Relaxed structures from a DFT study of these cases:
- a 2-atom Ti cluster on bare TiC(100)
- a single Ti adatom on bare TiC(100)
- a 3-atom Ti cluster on bare TiC(100)
- a 4-atom Ti cluster on bare TiC(100)
- a 5-atom Ti cluster on bare TiC(100)
- a 6-atom Ti cluster on bare TiC(100)

They can include metastable forms and reference structures, such as a clean host or a free molecule. Learned potentials proposed many of the starting structures, and made any amorphous part.

A slab (C52Ti53, net moment 1.8 μB), relaxed in r2SCAN+rVV10 with the first 52 atoms held:
105
Lattice="11.0156 0 0 0 11.0156 0 0 0 25" pbc="T T F"
C 0 0 2
Ti 2.118 0.424 2
C 4.237 0.847 2
Ti 6.355 1.271 2
C 8.474 1.695 2
Ti 10.592 2.118 2
C 1.695 2.542 2
Ti 3.813 2.966 2
C 5.932 3.389 2
Ti 8.05 3.813 2
C 10.168 4.237 2
Ti 1.271 4.66 2
C 3.389 5.084 2
Ti 5.508 5.508 2
C 7.626 5.932 2
Ti 9.745 6.355 2
C 0.847 6.779 2
Ti 2.966 7.202 2
C 5.084 7.626 2
Ti 7.202 8.05 2
C 9.321 8.474 2
Ti 0.424 8.897 2
C 2.542 9.321 2
Ti 4.66 9.745 2
C 6.779 10.168 2
Ti 8.897 10.592 2
Ti 0 0 4.16
C 2.118 0.424 4.16
Ti 4.237 0.847 4.16
C 6.355 1.271 4.16
Ti 8.474 1.695 4.16
C 10.592 2.118 4.16
Ti 1.695 2.542 4.16
C 3.813 2.966 4.16
Ti 5.932 3.389 4.16
C 8.05 3.813 4.16
Ti 10.168 4.237 4.16
C 1.271 4.66 4.16
Ti 3.389 5.084 4.16
C 5.508 5.508 4.16
Ti 7.626 5.932 4.16
C 9.745 6.355 4.16
Ti 0.847 6.779 4.16
C 2.966 7.202 4.16
Ti 5.084 7.626 4.16
C 7.202 8.05 4.16
Ti 9.321 8.474 4.16
C 0.424 8.897 4.16
Ti 2.542 9.321 4.16
C 4.66 9.745 4.16
Ti 6.779 10.168 4.16
C 8.897 10.592 4.16
Ti 2.124 0.418 6.293
C 4.241 0.849 6.321
Ti 6.363 1.281 6.311
C 8.476 1.703 6.346
Ti 10.6 2.096 6.285
C 1.708 2.535 6.314
Ti 3.818 2.961 6.293
C 5.946 3.395 6.345
Ti 8.054 3.816 6.279
C 10.165 4.237 6.308
Ti 1.29 4.661 6.283
C 3.389 5.084 6.318
Ti 5.489 5.507 6.283
C 7.63 5.931 6.308
Ti 9.74 6.352 6.279
C 0.833 6.773 6.345
Ti 2.961 7.207 6.293
C 5.071 7.633 6.314
Ti 7.195 8.072 6.285
C 9.319 8.465 6.346
Ti 0.416 8.887 6.311
C 2.538 9.319 6.321
Ti 4.655 9.75 6.293
C 6.78 10.172 6.323
Ti 8.897 10.592 6.299
C 11.014 11.012 6.323
Ti 10.286 4.155 8.333
Ti 7.509 6.013 8.333
Ti 4.243 0.844 8.397
Ti 8.492 1.673 8.433
Ti 1.729 2.518 8.387
Ti 5.912 3.397 8.428
Ti 3.389 5.084 8.397
Ti 0.867 6.771 8.428
Ti 5.049 7.65 8.387
Ti 9.303 8.495 8.433
Ti 2.536 9.324 8.397
Ti 6.768 10.179 8.398
Ti 0.011 11.005 8.398
C 2.125 0.414 8.502
C 6.361 1.279 8.509
C 10.624 2.097 8.493
C 3.836 2.968 8.509
C 1.299 4.637 8.494
C 5.48 5.531 8.494
C 2.943 7.2 8.509
C 7.171 8.071 8.493
C 0.417 8.89 8.509
C 4.654 9.754 8.502
C 8.897 10.592 8.523
C 8.089 3.867 8.767
C 9.705 6.301 8.767
Ti 8.897 5.084 10.234

A slab (C52Ti53, net moment 1.4 μB), relaxed in RPBE with the first 52 atoms held:
105
Lattice="11.0156 0 0 0 11.0156 0 0 0 25" pbc="T T F"
C 0 0 2
Ti 2.118 0.424 2
C 4.237 0.847 2
Ti 6.355 1.271 2
C 8.474 1.695 2
Ti 10.592 2.118 2
C 1.695 2.542 2
Ti 3.813 2.966 2
C 5.932 3.389 2
Ti 8.05 3.813 2
C 10.168 4.237 2
Ti 1.271 4.66 2
C 3.389 5.084 2
Ti 5.508 5.508 2
C 7.626 5.932 2
Ti 9.745 6.355 2
C 0.847 6.779 2
Ti 2.966 7.202 2
C 5.084 7.626 2
Ti 7.202 8.05 2
C 9.321 8.474 2
Ti 0.424 8.897 2
C 2.542 9.321 2
Ti 4.66 9.745 2
C 6.779 10.168 2
Ti 8.897 10.592 2
Ti 0 0 4.16
C 2.118 0.424 4.16
Ti 4.237 0.847 4.16
C 6.355 1.271 4.16
Ti 8.474 1.695 4.16
C 10.592 2.118 4.16
Ti 1.695 2.542 4.16
C 3.813 2.966 4.16
Ti 5.932 3.389 4.16
C 8.05 3.813 4.16
Ti 10.168 4.237 4.16
C 1.271 4.66 4.16
Ti 3.389 5.084 4.16
C 5.508 5.508 4.16
Ti 7.626 5.932 4.16
C 9.745 6.355 4.16
Ti 0.847 6.779 4.16
C 2.966 7.202 4.16
Ti 5.084 7.626 4.16
C 7.202 8.05 4.16
Ti 9.321 8.474 4.16
C 0.424 8.897 4.16
Ti 2.542 9.321 4.16
C 4.66 9.745 4.16
Ti 6.779 10.168 4.16
C 8.897 10.592 4.16
Ti 2.123 0.417 6.319
C 4.241 0.85 6.349
Ti 6.363 1.283 6.338
Ti 10.599 2.097 6.311
C 1.708 2.535 6.342
Ti 3.819 2.962 6.319
Ti 8.055 3.817 6.299
C 10.165 4.237 6.337
Ti 1.288 4.66 6.309
C 3.389 5.084 6.346
Ti 5.491 5.508 6.309
C 7.629 5.931 6.337
Ti 9.74 6.352 6.298
Ti 2.96 7.206 6.319
C 5.071 7.633 6.342
Ti 7.195 8.071 6.311
Ti 0.415 8.885 6.338
C 2.538 9.319 6.349
Ti 4.655 9.751 6.319
Ti 8.897 10.592 6.326
C 8.476 1.704 6.377
C 5.946 3.395 6.375
C 0.833 6.773 6.375
C 9.318 8.465 6.377
C 6.78 10.173 6.352
C 11.014 11.011 6.352
Ti 4.244 0.845 8.45
Ti 1.732 2.516 8.437
Ti 10.288 4.153 8.391
Ti 3.389 5.084 8.449
Ti 7.507 6.016 8.391
Ti 5.046 7.652 8.437
Ti 2.535 9.323 8.45
Ti 8.494 1.671 8.492
Ti 5.912 3.399 8.486
Ti 0.867 6.769 8.486
Ti 9.301 8.498 8.492
Ti 6.767 10.182 8.45
Ti 0.012 11.002 8.45
C 2.125 0.414 8.574
C 6.362 1.28 8.58
C 10.623 2.097 8.562
C 3.837 2.969 8.583
C 1.298 4.638 8.562
C 5.481 5.53 8.562
C 2.942 7.199 8.583
C 7.171 8.071 8.562
C 0.417 8.889 8.58
C 4.654 9.754 8.574
C 8.897 10.592 8.598
C 8.097 3.879 8.89
C 9.697 6.289 8.891
Ti 8.897 5.084 10.337

A slab (C52Ti53, net moment 1.4 μB), relaxed in PBEsol with the first 52 atoms held:
105
Lattice="11.0156 0 0 0 11.0156 0 0 0 25" pbc="T T F"
C 0 0 2
Ti 2.118 0.424 2
C 4.237 0.847 2
Ti 6.355 1.271 2
C 8.474 1.695 2
Ti 10.592 2.118 2
C 1.695 2.542 2
Ti 3.813 2.966 2
C 5.932 3.389 2
Ti 8.05 3.813 2
C 10.168 4.237 2
Ti 1.271 4.66 2
C 3.389 5.084 2
Ti 5.508 5.508 2
C 7.626 5.932 2
Ti 9.745 6.355 2
C 0.847 6.779 2
Ti 2.966 7.202 2
C 5.084 7.626 2
Ti 7.202 8.05 2
C 9.321 8.474 2
Ti 0.424 8.897 2
C 2.542 9.321 2
Ti 4.66 9.745 2
C 6.779 10.168 2
Ti 8.897 10.592 2
Ti 0 0 4.16
C 2.118 0.424 4.16
Ti 4.237 0.847 4.16
C 6.355 1.271 4.16
Ti 8.474 1.695 4.16
C 10.592 2.118 4.16
Ti 1.695 2.542 4.16
C 3.813 2.966 4.16
Ti 5.932 3.389 4.16
C 8.05 3.813 4.16
Ti 10.168 4.237 4.16
C 1.271 4.66 4.16
Ti 3.389 5.084 4.16
C 5.508 5.508 4.16
Ti 7.626 5.932 4.16
C 9.745 6.355 4.16
Ti 0.847 6.779 4.16
C 2.966 7.202 4.16
Ti 5.084 7.626 4.16
C 7.202 8.05 4.16
Ti 9.321 8.474 4.16
C 0.424 8.897 4.16
Ti 2.542 9.321 4.16
C 4.66 9.745 4.16
Ti 6.779 10.168 4.16
C 8.897 10.592 4.16
Ti 2.124 0.417 6.271
C 4.241 0.85 6.294
Ti 6.363 1.283 6.288
C 8.477 1.703 6.318
Ti 10.601 2.094 6.263
C 1.709 2.534 6.288
Ti 3.818 2.962 6.272
C 5.945 3.396 6.317
Ti 8.056 3.818 6.267
C 10.168 4.235 6.278
Ti 1.291 4.659 6.262
C 3.389 5.084 6.292
Ti 5.488 5.509 6.262
C 7.626 5.933 6.278
Ti 9.739 6.351 6.267
C 0.834 6.773 6.317
Ti 2.961 7.206 6.272
C 5.07 7.634 6.288
Ti 7.193 8.074 6.263
C 9.318 8.465 6.318
Ti 0.416 8.885 6.288
C 2.538 9.318 6.294
Ti 4.655 9.752 6.271
C 6.78 10.174 6.297
Ti 8.897 10.592 6.278
C -0.001 11.009 6.297
Ti 1.733 2.515 8.342
Ti 10.297 4.146 8.291
Ti 7.498 6.022 8.291
Ti 5.046 7.653 8.342
Ti 4.244 0.846 8.352
Ti 8.495 1.673 8.387
Ti 5.913 3.401 8.382
Ti 3.389 5.084 8.353
Ti 0.866 6.767 8.382
Ti 9.299 8.495 8.387
Ti 2.535 9.322 8.352
Ti 6.768 10.184 8.354
Ti 0.011 11 8.354
C 2.126 0.412 8.465
C 6.363 1.282 8.474
C 10.627 2.091 8.457
C 3.837 2.968 8.472
C 1.304 4.636 8.457
C 5.475 5.532 8.457
C 2.942 7.2 8.472
C 7.168 8.077 8.457
C 0.416 8.886 8.474
C 4.653 9.756 8.465
C 8.897 10.592 8.483
C 8.101 3.884 8.719
C 9.693 6.284 8.719
Ti 8.897 5.084 10.152

A slab (C52Ti54, net moment 1.7 μB), relaxed in r2SCAN+rVV10 with the first 52 atoms held:
106
Lattice="11.0156 0 0 0 11.0156 0 0 0 25" pbc="T T F"
C 0 0 2
Ti 2.118 0.424 2
C 4.237 0.847 2
Ti 6.355 1.271 2
C 8.474 1.695 2
Ti 10.592 2.118 2
C 1.695 2.542 2
Ti 3.813 2.966 2
C 5.932 3.389 2
Ti 8.05 3.813 2
C 10.168 4.237 2
Ti 1.271 4.66 2
C 3.389 5.084 2
Ti 5.508 5.508 2
C 7.626 5.932 2
Ti 9.745 6.355 2
C 0.847 6.779 2
Ti 2.966 7.202 2
C 5.084 7.626 2
Ti 7.202 8.05 2
C 9.321 8.474 2
Ti 0.424 8.897 2
C 2.542 9.321 2
Ti 4.66 9.745 2
C 6.779 10.168 2
Ti 8.897 10.592 2
Ti 0 0 4.16
C 2.118 0.424 4.16
Ti 4.237 0.847 4.16
C 6.355 1.271 4.16
Ti 8.474 1.695 4.16
C 10.592 2.118 4.16
Ti 1.695 2.542 4.16
C 3.813 2.966 4.16
Ti 5.932 3.389 4.16
C 8.05 3.813 4.16
Ti 10.168 4.237 4.16
C 1.271 4.66 4.16
Ti 3.389 5.084 4.16
C 5.508 5.508 4.16
Ti 7.626 5.932 4.16
C 9.745 6.355 4.16
Ti 0.847 6.779 4.16
C 2.966 7.202 4.16
Ti 5.084 7.626 4.16
C 7.202 8.05 4.16
Ti 9.321 8.474 4.16
C 0.424 8.897 4.16
Ti 2.542 9.321 4.16
C 4.66 9.745 4.16
Ti 6.779 10.168 4.16
C 8.897 10.592 4.16
Ti 5.509 5.513 6.227
Ti 2.11 0.425 6.287
C 4.236 0.852 6.318
Ti 6.359 1.277 6.289
C 8.473 1.695 6.322
Ti 10.591 2.111 6.287
C 1.691 2.532 6.315
Ti 3.821 2.96 6.292
Ti 8.044 3.804 6.298
C 10.175 4.234 6.321
Ti 1.259 4.652 6.284
C 3.404 5.09 6.328
C 7.612 5.932 6.338
Ti 9.755 6.354 6.29
C 0.854 6.776 6.346
Ti 2.962 7.199 6.281
C 5.084 7.622 6.306
Ti 7.209 8.05 6.284
C 9.313 8.467 6.345
Ti 0.43 8.893 6.304
C 2.535 9.313 6.338
Ti 4.652 9.776 6.273
C 6.784 10.174 6.333
Ti 8.897 10.589 6.299
C 11.014 11.01 6.321
C 5.93 3.405 6.355
Ti 5.062 7.8 8.332
Ti 4.223 0.857 8.388
Ti 8.492 1.69 8.392
Ti 1.677 2.507 8.385
Ti 10.186 4.207 8.389
Ti 3.318 4.969 8.371
Ti 7.713 5.856 8.395
Ti 0.83 6.762 8.426
Ti 9.344 8.476 8.415
Ti 2.517 9.36 8.419
Ti 6.787 10.229 8.405
Ti 11.007 11.011 8.393
C 2.116 0.415 8.509
C 6.351 1.298 8.523
C 10.591 2.11 8.503
C 3.811 2.954 8.499
Ti 5.945 3.332 8.458
C 8.058 3.801 8.502
C 1.283 4.64 8.506
C 9.752 6.334 8.527
C 0.412 8.89 8.515
C 4.654 9.791 8.475
C 8.898 10.595 8.51
C 3.015 7.201 8.739
C 7.181 8.058 8.677
C 5.487 5.657 9.204
Ti 4.03 6.446 10.372
Ti 6.556 7.173 10.418

A slab (C52Ti54), relaxed in r2SCAN+rVV10 with the first 52 atoms held:
106
Lattice="11.0156 0 0 0 11.0156 0 0 0 25" pbc="T T F"
C 0 0 2
Ti 2.118 0.424 2
C 4.237 0.847 2
Ti 6.355 1.271 2
C 8.474 1.695 2
Ti 10.592 2.118 2
C 1.695 2.542 2
Ti 3.813 2.966 2
C 5.932 3.389 2
Ti 8.05 3.813 2
C 10.168 4.237 2
Ti 1.271 4.66 2
C 3.389 5.084 2
Ti 5.508 5.508 2
C 7.626 5.932 2
Ti 9.745 6.355 2
C 0.847 6.779 2
Ti 2.966 7.202 2
C 5.084 7.626 2
Ti 7.202 8.05 2
C 9.321 8.474 2
Ti 0.424 8.897 2
C 2.542 9.321 2
Ti 4.66 9.745 2
C 6.779 10.168 2
Ti 8.897 10.592 2
Ti 0 0 4.16
C 2.118 0.424 4.16
Ti 4.237 0.847 4.16
C 6.355 1.271 4.16
Ti 8.474 1.695 4.16
C 10.592 2.118 4.16
Ti 1.695 2.542 4.16
C 3.813 2.966 4.16
Ti 5.932 3.389 4.16
C 8.05 3.813 4.16
Ti 10.168 4.237 4.16
C 1.271 4.66 4.16
Ti 3.389 5.084 4.16
C 5.508 5.508 4.16
Ti 7.626 5.932 4.16
C 9.745 6.355 4.16
Ti 0.847 6.779 4.16
C 2.966 7.202 4.16
Ti 5.084 7.626 4.16
C 7.202 8.05 4.16
Ti 9.321 8.474 4.16
C 0.424 8.897 4.16
Ti 2.542 9.321 4.16
C 4.66 9.745 4.16
Ti 6.779 10.168 4.16
C 8.897 10.592 4.16
Ti 2.129 0.428 6.305
Ti 6.362 1.256 6.271
C 8.48 1.691 6.31
Ti 10.614 2.115 6.281
C 1.706 2.546 6.341
Ti 3.802 2.965 6.269
C 5.932 3.389 6.263
Ti 8.061 3.813 6.269
C 10.157 4.233 6.341
Ti 1.249 4.664 6.281
C 3.383 5.088 6.31
Ti 5.501 5.523 6.271
Ti 9.734 6.35 6.305
C 0.832 6.783 6.317
Ti 2.956 7.228 6.281
C 5.083 7.623 6.349
Ti 7.196 8.041 6.311
C 9.316 8.469 6.325
Ti 0.424 8.897 6.288
C 2.546 9.325 6.325
Ti 4.667 9.754 6.311
C 6.78 10.171 6.349
Ti 8.907 10.566 6.281
C 0.015 11.011 6.317
C 4.251 0.86 6.371
C 7.612 5.919 6.371
Ti 8.599 1.61 8.324
Ti 5.931 3.389 8.252
Ti 3.264 5.168 8.324
Ti 1.682 2.549 8.425
Ti 10.181 4.23 8.425
Ti 0.814 6.8 8.387
Ti 5.059 7.651 8.431
Ti 9.327 8.469 8.397
Ti 2.536 9.325 8.397
Ti 6.803 10.143 8.431
Ti 0.034 10.995 8.387
C 2.148 0.433 8.517
Ti 4.231 0.831 8.465
C 10.633 2.1 8.5
C 1.23 4.678 8.5
Ti 7.632 5.948 8.465
C 9.715 6.346 8.517
C 2.931 7.224 8.494
C 7.197 8.043 8.528
C 0.424 8.897 8.505
C 4.666 9.751 8.528
C 8.932 10.57 8.494
C 6.426 1.306 8.746
C 3.823 3.043 8.745
C 8.04 3.736 8.745
C 5.437 5.473 8.746
Ti 7.145 2.578 10.246
Ti 4.718 4.201 10.246

A slab (C52Ti54, net moment 1.5 μB), relaxed in RPBE with the first 52 atoms held:
106
Lattice="11.0156 0 0 0 11.0156 0 0 0 25" pbc="T T F"
C 0 0 2
Ti 2.118 0.424 2
C 4.237 0.847 2
Ti 6.355 1.271 2
C 8.474 1.695 2
Ti 10.592 2.118 2
C 1.695 2.542 2
Ti 3.813 2.966 2
C 5.932 3.389 2
Ti 8.05 3.813 2
C 10.168 4.237 2
Ti 1.271 4.66 2
C 3.389 5.084 2
Ti 5.508 5.508 2
C 7.626 5.932 2
Ti 9.745 6.355 2
C 0.847 6.779 2
Ti 2.966 7.202 2
C 5.084 7.626 2
Ti 7.202 8.05 2
C 9.321 8.474 2
Ti 0.424 8.897 2
C 2.542 9.321 2
Ti 4.66 9.745 2
C 6.779 10.168 2
Ti 8.897 10.592 2
Ti 0 0 4.16
C 2.118 0.424 4.16
Ti 4.237 0.847 4.16
C 6.355 1.271 4.16
Ti 8.474 1.695 4.16
C 10.592 2.118 4.16
Ti 1.695 2.542 4.16
C 3.813 2.966 4.16
Ti 5.932 3.389 4.16
C 8.05 3.813 4.16
Ti 10.168 4.237 4.16
C 1.271 4.66 4.16
Ti 3.389 5.084 4.16
C 5.508 5.508 4.16
Ti 7.626 5.932 4.16
C 9.745 6.355 4.16
Ti 0.847 6.779 4.16
C 2.966 7.202 4.16
Ti 5.084 7.626 4.16
C 7.202 8.05 4.16
Ti 9.321 8.474 4.16
C 0.424 8.897 4.16
Ti 2.542 9.321 4.16
C 4.66 9.745 4.16
Ti 6.779 10.168 4.16
C 8.897 10.592 4.16
Ti 5.51 5.513 6.238
Ti 2.111 0.426 6.314
C 4.236 0.853 6.346
Ti 6.359 1.275 6.317
Ti 10.591 2.112 6.316
C 1.693 2.536 6.345
Ti 3.822 2.964 6.323
Ti 8.045 3.804 6.325
C 10.176 4.234 6.35
Ti 1.264 4.655 6.315
Ti 9.753 6.355 6.321
Ti 2.962 7.198 6.305
C 5.085 7.624 6.333
Ti 7.206 8.048 6.304
Ti 0.428 8.893 6.332
Ti 4.654 9.773 6.301
Ti 8.895 10.586 6.33
C 11.013 11.011 6.35
C 8.473 1.694 6.351
C 5.932 3.403 6.381
C 3.406 5.092 6.366
C 7.612 5.932 6.367
C 0.854 6.777 6.375
C 9.311 8.466 6.377
C 2.533 9.316 6.364
C 6.783 10.171 6.364
Ti 4.222 0.859 8.439
Ti 8.493 1.688 8.447
Ti 1.683 2.515 8.438
Ti 10.189 4.208 8.442
Ti 3.345 4.992 8.445
Ti 5.051 7.796 8.388
Ti 11.006 11.013 8.447
Ti 5.948 3.328 8.512
Ti 7.712 5.855 8.452
Ti 0.832 6.763 8.482
Ti 9.341 8.474 8.48
Ti 2.513 9.365 8.468
C 4.651 9.79 8.537
Ti 6.782 10.224 8.469
C 2.116 0.418 8.58
C 6.352 1.293 8.595
C 10.592 2.111 8.575
C 3.817 2.959 8.568
C 8.057 3.801 8.574
C 1.294 4.646 8.582
C 9.749 6.333 8.596
C 0.408 8.892 8.591
C 8.896 10.593 8.582
C 3.01 7.209 8.818
C 7.16 8.043 8.81
C 5.486 5.654 9.381
Ti 4.016 6.568 10.518
Ti 6.509 7.084 10.515

A slab (C52Ti54, net moment 1.2 μB), relaxed in PBEsol with the first 52 atoms held:
106
Lattice="11.0156 0 0 0 11.0156 0 0 0 25" pbc="T T F"
C 0 0 2
Ti 2.118 0.424 2
C 4.237 0.847 2
Ti 6.355 1.271 2
C 8.474 1.695 2
Ti 10.592 2.118 2
C 1.695 2.542 2
Ti 3.813 2.966 2
C 5.932 3.389 2
Ti 8.05 3.813 2
C 10.168 4.237 2
Ti 1.271 4.66 2
C 3.389 5.084 2
Ti 5.508 5.508 2
C 7.626 5.932 2
Ti 9.745 6.355 2
C 0.847 6.779 2
Ti 2.966 7.202 2
C 5.084 7.626 2
Ti 7.202 8.05 2
C 9.321 8.474 2
Ti 0.424 8.897 2
C 2.542 9.321 2
Ti 4.66 9.745 2
C 6.779 10.168 2
Ti 8.897 10.592 2
Ti 0 0 4.16
C 2.118 0.424 4.16
Ti 4.237 0.847 4.16
C 6.355 1.271 4.16
Ti 8.474 1.695 4.16
C 10.592 2.118 4.16
Ti 1.695 2.542 4.16
C 3.813 2.966 4.16
Ti 5.932 3.389 4.16
C 8.05 3.813 4.16
Ti 10.168 4.237 4.16
C 1.271 4.66 4.16
Ti 3.389 5.084 4.16
C 5.508 5.508 4.16
Ti 7.626 5.932 4.16
C 9.745 6.355 4.16
Ti 0.847 6.779 4.16
C 2.966 7.202 4.16
Ti 5.084 7.626 4.16
C 7.202 8.05 4.16
Ti 9.321 8.474 4.16
C 0.424 8.897 4.16
Ti 2.542 9.321 4.16
C 4.66 9.745 4.16
Ti 6.779 10.168 4.16
C 8.897 10.592 4.16
Ti 5.51 5.514 6.215
Ti 4.652 9.78 6.25
Ti 2.11 0.427 6.268
C 4.236 0.854 6.292
Ti 6.359 1.274 6.27
C 8.473 1.693 6.297
Ti 10.591 2.111 6.269
C 1.692 2.535 6.291
Ti 3.821 2.962 6.273
C 5.932 3.401 6.325
Ti 8.047 3.801 6.274
C 10.176 4.232 6.295
Ti 1.261 4.652 6.266
C 3.404 5.09 6.304
C 7.614 5.929 6.304
Ti 9.757 6.354 6.271
C 0.854 6.776 6.317
Ti 2.96 7.199 6.267
C 5.085 7.627 6.268
Ti 7.208 8.049 6.266
C 9.313 8.466 6.321
Ti 0.428 8.894 6.283
C 2.533 9.318 6.308
C 6.783 10.172 6.308
Ti 8.896 10.585 6.281
C 11.013 11.01 6.296
Ti 4.223 0.861 8.345
Ti 1.682 2.515 8.344
Ti 10.188 4.207 8.346
Ti 3.338 4.986 8.337
Ti 7.72 5.853 8.342
Ti 5.048 7.81 8.278
Ti 8.491 1.685 8.351
Ti 5.947 3.329 8.406
Ti 0.834 6.761 8.381
Ti 9.342 8.471 8.38
Ti 2.515 9.366 8.37
C 4.649 9.798 8.436
Ti 6.781 10.221 8.371
Ti 11.007 11.012 8.351
C 2.115 0.418 8.468
C 6.352 1.292 8.48
C 10.591 2.108 8.465
C 3.815 2.955 8.462
C 8.059 3.796 8.466
C 1.288 4.642 8.472
C 9.755 6.333 8.481
C 0.409 8.89 8.48
C 8.895 10.591 8.473
C 3.014 7.21 8.665
C 7.156 8.041 8.662
C 5.484 5.658 9.156
Ti 4.024 6.532 10.323
Ti 6.501 7.037 10.32

A slab (C52Ti55, net moment 0.1 μB), relaxed in r2SCAN+rVV10 with the first 52 atoms held:
107
Lattice="11.0156 0 0 0 11.0156 0 0 0 25" pbc="T T F"
C 0 0 2
Ti 2.118 0.424 2
C 4.237 0.847 2
Ti 6.355 1.271 2
C 8.474 1.695 2
Ti 10.592 2.118 2
C 1.695 2.542 2
Ti 3.813 2.966 2
C 5.932 3.389 2
Ti 8.05 3.813 2
C 10.168 4.237 2
Ti 1.271 4.66 2
C 3.389 5.084 2
Ti 5.508 5.508 2
C 7.626 5.932 2
Ti 9.745 6.355 2
C 0.847 6.779 2
Ti 2.966 7.202 2
C 5.084 7.626 2
Ti 7.202 8.05 2
C 9.321 8.474 2
Ti 0.424 8.897 2
C 2.542 9.321 2
Ti 4.66 9.745 2
C 6.779 10.168 2
Ti 8.897 10.592 2
Ti 0 0 4.16
C 2.118 0.424 4.16
Ti 4.237 0.847 4.16
C 6.355 1.271 4.16
Ti 8.474 1.695 4.16
C 10.592 2.118 4.16
Ti 1.695 2.542 4.16
C 3.813 2.966 4.16
Ti 5.932 3.389 4.16
C 8.05 3.813 4.16
Ti 10.168 4.237 4.16
C 1.271 4.66 4.16
Ti 3.389 5.084 4.16
C 5.508 5.508 4.16
Ti 7.626 5.932 4.16
C 9.745 6.355 4.16
Ti 0.847 6.779 4.16
C 2.966 7.202 4.16
Ti 5.084 7.626 4.16
C 7.202 8.05 4.16
Ti 9.321 8.474 4.16
C 0.424 8.897 4.16
Ti 2.542 9.321 4.16
C 4.66 9.745 4.16
Ti 6.779 10.168 4.16
C 8.897 10.592 4.16
Ti 6.36 1.267 6.219
Ti 3.808 2.964 6.218
Ti 2.109 0.426 6.29
C 4.248 0.863 6.342
C 8.468 1.69 6.338
Ti 10.603 2.116 6.285
C 5.923 3.374 6.283
Ti 8.065 3.815 6.285
C 10.163 4.232 6.338
Ti 1.265 4.655 6.296
C 3.388 5.071 6.337
Ti 5.501 5.524 6.286
Ti 9.744 6.358 6.293
C 0.839 6.779 6.321
Ti 2.956 7.215 6.282
C 5.082 7.627 6.34
Ti 7.202 8.05 6.298
C 9.319 8.474 6.324
Ti 0.422 8.896 6.285
C 2.541 9.313 6.322
Ti 4.67 9.738 6.294
Ti 8.896 10.583 6.295
C 0.009 11.014 6.323
C 1.707 2.543 6.36
C 7.621 5.937 6.352
C 6.777 10.182 6.362
Ti 5.975 3.451 8.294
Ti 4.17 0.743 8.377
Ti 8.574 1.617 8.391
Ti 10.184 4.244 8.407
Ti 3.279 5.143 8.389
Ti 7.656 5.984 8.425
Ti 0.818 6.79 8.388
Ti 5.059 7.646 8.413
Ti 9.335 8.475 8.392
Ti 2.521 9.3 8.386
Ti 0.018 10.983 8.391
C 2.14 0.421 8.516
C 10.624 2.107 8.533
Ti 1.647 2.53 8.455
C 1.248 4.661 8.507
C 9.737 6.36 8.512
C 2.949 7.197 8.516
C 7.2 8.08 8.529
C 0.422 8.898 8.508
C 4.654 9.751 8.521
Ti 6.801 10.116 8.457
C 8.913 10.582 8.504
C 8.059 3.808 8.628
C 5.497 5.516 8.637
C 6.412 1.426 9.142
C 3.935 3.073 9.145
Ti 7.395 3.051 10.409
Ti 5.051 4.606 10.411
Ti 4.984 1.962 10.481

A slab (C52Ti55, net moment 0.1 μB), relaxed in r2SCAN+rVV10 with the first 52 atoms held:
107
Lattice="11.0156 0 0 0 11.0156 0 0 0 25" pbc="T T F"
C 0 0 2
Ti 2.118 0.424 2
C 4.237 0.847 2
Ti 6.355 1.271 2
C 8.474 1.695 2
Ti 10.592 2.118 2
C 1.695 2.542 2
Ti 3.813 2.966 2
C 5.932 3.389 2
Ti 8.05 3.813 2
C 10.168 4.237 2
Ti 1.271 4.66 2
C 3.389 5.084 2
Ti 5.508 5.508 2
C 7.626 5.932 2
Ti 9.745 6.355 2
C 0.847 6.779 2
Ti 2.966 7.202 2
C 5.084 7.626 2
Ti 7.202 8.05 2
C 9.321 8.474 2
Ti 0.424 8.897 2
C 2.542 9.321 2
Ti 4.66 9.745 2
C 6.779 10.168 2
Ti 8.897 10.592 2
Ti 0 0 4.16
C 2.118 0.424 4.16
Ti 4.237 0.847 4.16
C 6.355 1.271 4.16
Ti 8.474 1.695 4.16
C 10.592 2.118 4.16
Ti 1.695 2.542 4.16
C 3.813 2.966 4.16
Ti 5.932 3.389 4.16
C 8.05 3.813 4.16
Ti 10.168 4.237 4.16
C 1.271 4.66 4.16
Ti 3.389 5.084 4.16
C 5.508 5.508 4.16
Ti 7.626 5.932 4.16
C 9.745 6.355 4.16
Ti 0.847 6.779 4.16
C 2.966 7.202 4.16
Ti 5.084 7.626 4.16
C 7.202 8.05 4.16
Ti 9.321 8.474 4.16
C 0.424 8.897 4.16
Ti 2.542 9.321 4.16
C 4.66 9.745 4.16
Ti 6.779 10.168 4.16
C 8.897 10.592 4.16
Ti 2.115 0.418 6.222
Ti 3.812 2.971 6.221
C 4.222 0.856 6.282
Ti 6.372 1.278 6.285
C 8.474 1.697 6.34
Ti 10.585 2.108 6.294
C 1.71 2.531 6.342
C 5.918 3.391 6.337
Ti 8.062 3.823 6.282
C 10.161 4.238 6.322
Ti 1.273 4.67 6.29
Ti 5.502 5.514 6.296
C 7.626 5.94 6.321
Ti 9.743 6.357 6.285
C 0.846 6.77 6.323
Ti 2.963 7.192 6.285
C 5.08 7.631 6.338
Ti 7.205 8.05 6.293
C 9.321 8.476 6.324
Ti 0.415 8.899 6.295
C 2.538 9.326 6.337
Ti 4.662 9.729 6.285
Ti 8.896 10.592 6.298
C 0.014 0.001 6.361
C 3.391 5.072 6.359
C 6.784 10.173 6.352
Ti 4.3 0.803 8.293
Ti 8.493 1.72 8.412
Ti 1.589 2.61 8.375
Ti 5.99 3.499 8.388
Ti 10.146 4.258 8.386
Ti 7.637 5.961 8.388
Ti 0.815 6.761 8.391
Ti 5.091 7.61 8.406
Ti 9.322 8.459 8.392
Ti 2.465 9.221 8.391
Ti 6.832 10.139 8.425
C 10.598 2.125 8.521
C 8.044 3.83 8.516
C 1.268 4.64 8.516
Ti 3.378 5.132 8.454
C 5.508 5.531 8.506
C 9.745 6.357 8.508
C 2.954 7.17 8.533
C 7.207 8.057 8.512
C 0.414 8.881 8.504
C 8.928 10.595 8.529
Ti 10.964 10.994 8.456
C 6.365 1.282 8.635
C 4.656 9.734 8.627
C 2.275 0.369 9.133
C 3.917 2.841 9.137
Ti 5.456 1.727 10.412
Ti 3.9 10.396 10.411
Ti 2.81 1.792 10.475
